Relaxed crystal structures

Bi4Sb3Te (Pm), relaxed in r2SCAN+rVV10:
{"group": "Pm", "cell": {"a": 7.84, "b": 4.398, "c": 7.951, "beta": 108.22}, "sites": [["Bi", "1a", 0, 0, 0], ["Bi", "1a", 0.486, 0, 0.4861], ["Bi", "1b", 0.0053, 0.5, 0.5115], ["Bi", "1b", 0.4986, 0.5, 0.0177], ["Sb", "1a", 0.2166, 0, 0.7473], ["Sb", "1a", 0.7163, 0, 0.2472], ["Sb", "1b", 0.2201, 0.5, 0.2475], ["Te", "1b", 0.7153, 0.5, 0.747]]}

Ti2SbTe2 (P63/mmc), relaxed in r2SCAN+rVV10:
{"group": "P6_3/mmc", "cell": {"a": 3.876, "c": 19.408}, "sites": [["Ti", "4e", 0, 0, 0.1643], ["Sb", "2c", "1/3", "2/3", 0.25], ["Te", "4f", "1/3", "2/3", 0.581]]}

CsHf8Sb4Te8 (P-6m2), relaxed in r2SCAN+rVV10:
{"group": "P-6m2", "cell": {"a": 8.161, "c": 12.666}, "sites": [["Cs", "1a", 0, 0, 0], ["Hf", "2g", 0, 0, 0.3674], ["Hf", "6n", 0.4989, 0.5011, 0.3674], ["Sb", "1f", "2/3", "1/3", 0.5], ["Sb", "3k", 0.1663, 0.8337, 0.5], ["Te", "2h", "1/3", "2/3", 0.2337], ["Te", "6n", 0.832, 0.168, 0.2353]]}

CsNb19Sb5Te4 (P4mm), relaxed in r2SCAN+rVV10:
{"group": "P4mm", "cell": {"a": 6.918, "c": 15.156}, "sites": [["Cs", "1a", 0, 0, -0.0004], ["Te", "4d", 0.2518, 0.2518, 0.1961], ["Nb", "1a", 0, 0, 0.2874], ["Nb", "1b", 0.5, 0.5, 0.3036], ["Nb", "2c", 0.5, 0, 0.295], ["Nb", "4d", 0.2465, 0.2465, 0.3966], ["Nb", "1a", 0, 0, 0.4997], ["Sb", "1b", 0.5, 0.5, 0.5025], ["Nb", "2c", 0.5, 0, 0.5], ["Nb", "4d", 0.2453, 0.2453, 0.6063], ["Nb", "1a", 0, 0, 0.7113], ["Nb", "1b", 0.5, 0.5, 0.7012], ["Nb", "2c", 0.5, 0, 0.7061], ["Sb", "4d", 0.2547, 0.2547, 0.8057]]}

HfSb (P63/mmc), relaxed in r2SCAN+rVV10:
{"group": "P6_3/mmc", "cell": {"a": 4.169, "c": 6.523}, "sites": [["Hf", "2a", 0, 0, 0], ["Sb", "2c", "1/3", "2/3", 0.25]]}

CsHf24Sb20Te8 (P-6m2), relaxed in r2SCAN+rVV10:
{"group": "P-6m2", "cell": {"a": 8.293, "c": 25.564}, "sites": [["Cs", "1a", 0, 0, 0], ["Te", "2h", "1/3", "2/3", 0.1139], ["Te", "6n", 0.8321, 0.1679, 0.1156], ["Hf", "2g", 0, 0, 0.1789], ["Hf", "6n", 0.498, 0.502, 0.1788], ["Sb", "2i", "2/3", "1/3", 0.2431], ["Sb", "6n", 0.1665, 0.8335, 0.2441], ["Hf", "2g", 0, 0, 0.3065], ["Hf", "6n", 0.5007, 0.4993, 0.3064], ["Sb", "2h", "1/3", "2/3", 0.3716], ["Sb", "6n", 0.8333, 0.1667, 0.372], ["Hf", "2g", 0, 0, 0.4365], ["Hf", "6n", 0.4998, 0.5002, 0.4365], ["Sb", "1f", "2/3", "1/3", 0.5], ["Sb", "3k", 0.1667, 0.8333, 0.5]]}

CsHf24Sb20Te8 (P-6m2), relaxed in r2SCAN:
{"group": "P-6m2", "cell": {"a": 8.359, "c": 25.788}, "sites": [["Cs", "1a", 0, 0, 0], ["Te", "2h", "1/3", "2/3", 0.1192], ["Te", "6n", 0.8326, 0.1674, 0.1202], ["Hf", "2g", 0, 0, 0.1829], ["Hf", "6n", 0.4984, 0.5016, 0.1827], ["Sb", "2i", "2/3", "1/3", 0.2464], ["Sb", "6n", 0.1666, 0.8334, 0.2472], ["Hf", "2g", 0, 0, 0.3089], ["Hf", "6n", 0.5004, 0.4996, 0.3088], ["Sb", "2h", "1/3", "2/3", 0.3732], ["Sb", "6n", 0.8333, 0.1667, 0.3735], ["Hf", "2g", 0, 0, 0.437], ["Hf", "6n", 0.4998, 0.5002, 0.437], ["Sb", "1f", "2/3", "1/3", 0.5], ["Sb", "3k", 0.1667, 0.8333, 0.5]]}

Hf2Si2SbTe (P4/nmm), relaxed in r2SCAN+rVV10:
{"group": "P4/nmm", "origin": 2, "cell": {"a": 3.683, "c": 18.425}, "sites": [["Hf", "2c", 0.25, 0.25, 0.1204], ["Hf", "2c", 0.25, 0.25, 0.6536], ["Si", "4f", 0.75, 0.25, 0.2325], ["Sb", "2c", 0.25, 0.25, 0.949], ["Te", "2c", 0.25, 0.25, 0.4184]]}

CsHf16Si16Sb9Te7 (Cm), relaxed in r2SCAN+rVV10:
{"group": "Cm", "cell": {"a": 10.415, "b": 10.418, "c": 21.506, "beta": 97.32}, "sites": [["Cs", "2a", 0.3684, 0, 0.4989], ["Sb", "2a", 0.0941, 0, 0.3573], ["Te", "2a", 0.5958, 0, 0.3642], ["Te", "4b", 0.3455, 0.2501, 0.3624], ["Hf", "2a", 0.3286, 0, 0.2985], ["Hf", "2a", 0.8292, 0, 0.2996], ["Hf", "4b", 0.0789, 0.2499, 0.2994], ["Si", "4b", 0.1778, 0.1251, 0.2005], ["Si", "4b", 0.4278, 0.1253, 0.2005], ["Si", "4b", 0.6782, 0.1251, 0.2008], ["Si", "4b", 0.9279, 0.125, 0.2007], ["Hf", "2a", 0.0273, 0, 0.1038], ["Hf", "2a", 0.5275, 0, 0.1039], ["Hf", "4b", 0.2773, 0.2501, 0.1035], ["Sb", "2a", 0.2617, 0, 0.0437], ["Sb", "2a", 0.7616, 0, 0.0436], ["Sb", "4b", 0.0116, 0.25, 0.0436], ["Sb", "2a", 0.9885, 0, 0.9558], ["Sb", "2a", 0.4884, 0, 0.9557], ["Sb", "4b", 0.2384, 0.25, 0.9558], ["Hf", "2a", 0.2226, 0, 0.8957], ["Hf", "2a", 0.7227, 0, 0.8957], ["Hf", "4b", 0.9726, 0.2499, 0.8957], ["Si", "4b", 0.0721, 0.125, 0.7988], ["Si", "4b", 0.3221, 0.1251, 0.799], ["Si", "4b", 0.5723, 0.1251, 0.799], ["Si", "4b", 0.8222, 0.125, 0.7988], ["Hf", "2a", 0.9214, 0, 0.7009], ["Hf", "2a", 0.4216, 0, 0.7018], ["Hf", "4b", 0.1714, 0.25, 0.7009], ["Te", "2a", 0.1545, 0, 0.6368], ["Te", "2a", 0.6545, 0, 0.6368], ["Te", "4b", 0.9045, 0.25, 0.6368]]}

CsHf16Si16Sb8Te8 (C2/m), relaxed in r2SCAN+rVV10:
{"group": "C2/m", "cell": {"a": 10.413, "b": 10.415, "c": 21.489, "beta": 96.96}, "sites": [["Cs", "2a", 0, 0, 0], ["Hf", "4i", 0.0505, 0, 0.2022], ["Hf", "4i", 0.1511, 0, 0.6039], ["Hf", "4i", 0.3491, 0, 0.3962], ["Hf", "4i", 0.4497, 0, 0.7988], ["Hf", "8j", 0.099, 0.2501, 0.3961], ["Hf", "8j", 0.1997, 0.25, 0.7987], ["Si", "8j", 0.0503, 0.1251, 0.7007], ["Si", "8j", 0.0502, 0.375, 0.7009], ["Si", "8j", 0.2, 0.1251, 0.2993], ["Si", "8j", 0.1997, 0.375, 0.2991], ["Sb", "4i", 0.1139, 0, 0.4558], ["Sb", "4i", 0.386, 0, 0.5441], ["Sb", "8j", 0.136, 0.25, 0.5441], ["Te", "4i", 0.2158, 0, 0.8631], ["Te", "4i", 0.2842, 0, 0.1369], ["Te", "8j", 0.0342, 0.25, 0.1369]]}

CsHf8Nb8Si16Sb9Te7 (Cm), relaxed in r2SCAN+rVV10:
{"group": "Cm", "cell": {"a": 10.297, "b": 10.299, "c": 21.241, "beta": 97.17}, "sites": [["Cs", "2a", 0.3699, 0, 0.4987], ["Sb", "2a", 0.0924, 0, 0.3593], ["Te", "2a", 0.5933, 0, 0.3622], ["Te", "4b", 0.343, 0.2501, 0.3607], ["Hf", "2a", 0.3245, 0, 0.2931], ["Hf", "2a", 0.8269, 0, 0.2941], ["Hf", "4b", 0.0758, 0.249, 0.294], ["Si", "4b", 0.1753, 0.1251, 0.1951], ["Si", "4b", 0.4255, 0.1251, 0.1952], ["Si", "4b", 0.6755, 0.125, 0.1954], ["Si", "4b", 0.9253, 0.125, 0.1953], ["Nb", "2a", 0.026, 0, 0.1011], ["Nb", "2a", 0.5263, 0, 0.1012], ["Nb", "4b", 0.2761, 0.2501, 0.1009], ["Sb", "2a", 0.2617, 0, 0.0446], ["Sb", "2a", 0.7614, 0, 0.0445], ["Sb", "4b", 0.0115, 0.2501, 0.0446], ["Sb", "2a", 0.9885, 0, 0.9553], ["Sb", "2a", 0.4885, 0, 0.9551], ["Sb", "4b", 0.2384, 0.25, 0.9552], ["Nb", "2a", 0.2237, 0, 0.8984], ["Nb", "2a", 0.7239, 0, 0.8984], ["Nb", "4b", 0.9738, 0.2499, 0.8984], ["Si", "4b", 0.0745, 0.1249, 0.8043], ["Si", "4b", 0.3245, 0.1251, 0.8045], ["Si", "4b", 0.5748, 0.1251, 0.8045], ["Si", "4b", 0.8247, 0.125, 0.8043], ["Hf", "2a", 0.9243, 0, 0.7062], ["Hf", "2a", 0.4245, 0, 0.707], ["Hf", "4b", 0.1744, 0.25, 0.7062], ["Te", "2a", 0.1568, 0, 0.6385], ["Te", "2a", 0.657, 0, 0.6385], ["Te", "4b", 0.9069, 0.25, 0.6385]]}

CsHf6Si6Sb4Te2 (Cmcm), relaxed in r2SCAN+rVV10:
{"group": "Cmcm", "cell": {"a": 5.229, "b": 69.035, "c": 5.231}, "sites": [["Si", "8e", 0.25, 0, 0], ["Hf", "4c", 0, 0.0302, 0.25], ["Hf", "4c", 0, 0.4698, 0.25], ["Sb", "4c", 0, 0.9516, 0.25], ["Sb", "4c", 0, 0.5484, 0.25], ["Sb", "4c", 0, 0.0757, 0.25], ["Sb", "4c", 0, 0.4243, 0.25], ["Hf", "4c", 0, 0.9059, 0.25], ["Hf", "4c", 0, 0.5941, 0.25], ["Si", "16h", 0.2504, 0.124, -0.0003], ["Hf", "4c", 0, 0.1536, 0.25], ["Hf", "4c", 0, 0.346, 0.25], ["Te", "4c", 0, 0.8259, 0.25], ["Te", "4c", 0, 0.6741, 0.25], ["Cs", "4c", 0, 0.2145, 0.25]]}

RbHf6Si6Sb4Te2 (I4/mmm), relaxed in r2SCAN+rVV10:
{"group": "I4/mmm", "cell": {"a": 3.708, "c": 58.569}, "sites": [["Rb", "2a", 0, 0, 0], ["Te", "4e", 0, 0, 0.4553], ["Hf", "4e", 0, 0, 0.0692], ["Si", "8g", 0, 0.5, 0.1041], ["Hf", "4e", 0, 0, 0.3607], ["Sb", "4e", 0, 0, 0.1608], ["Sb", "4e", 0, 0, 0.3069], ["Hf", "4e", 0, 0, 0.2145], ["Si", "4d", 0, 0.5, 0.25]]}

CsHf6Si6Sb4Te2 (I4/mmm), relaxed in r2SCAN+rVV10:
{"group": "I4/mmm", "cell": {"a": 3.712, "c": 59.21}, "sites": [["Cs", "2a", 0, 0, 0], ["Te", "4e", 0, 0, 0.4528], ["Hf", "4e", 0, 0, 0.0713], ["Si", "8g", 0, 0.5, 0.1058], ["Hf", "4e", 0, 0, 0.3594], ["Sb", "4e", 0, 0, 0.1619], ["Sb", "4e", 0, 0, 0.3062], ["Hf", "4e", 0, 0, 0.2149], ["Si", "4d", 0, 0.5, 0.25]]}

CsHf8Nb8Si16Sb9Te7 (P4mm), relaxed in r2SCAN+rVV10:
{"group": "P4mm", "cell": {"a": 7.28, "c": 21.665}, "sites": [["Cs", "1a", 0, 0, 0.5131], ["Sb", "1a", 0, 0, 0.3458], ["Te", "1b", 0.5, 0.5, 0.3536], ["Te", "2c", 0.5, 0, 0.352], ["Hf", "4d", 0.2506, 0.2506, 0.286], ["Si", "4e", 0.2503, 0, 0.1901], ["Si", "4f", 0.2502, 0.5, 0.19], ["Nb", "1a", 0, 0, 0.0986], ["Nb", "1b", 0.5, 0.5, 0.0983], ["Nb", "2c", 0.5, 0, 0.0982], ["Sb", "4d", 0.25, 0.25, 0.0435], ["Sb", "1a", 0, 0, 0.9565], ["Sb", "1b", 0.5, 0.5, 0.9566], ["Sb", "2c", 0.5, 0, 0.9565], ["Nb", "4d", 0.2501, 0.2501, 0.9012], ["Si", "4e", 0.2501, 0, 0.8098], ["Si", "4f", 0.25, 0.5, 0.8097], ["Hf", "1a", 0, 0, 0.7151], ["Hf", "1b", 0.5, 0.5, 0.7144], ["Hf", "2c", 0.5, 0, 0.7144], ["Te", "4d", 0.2502, 0.2502, 0.6484]]}
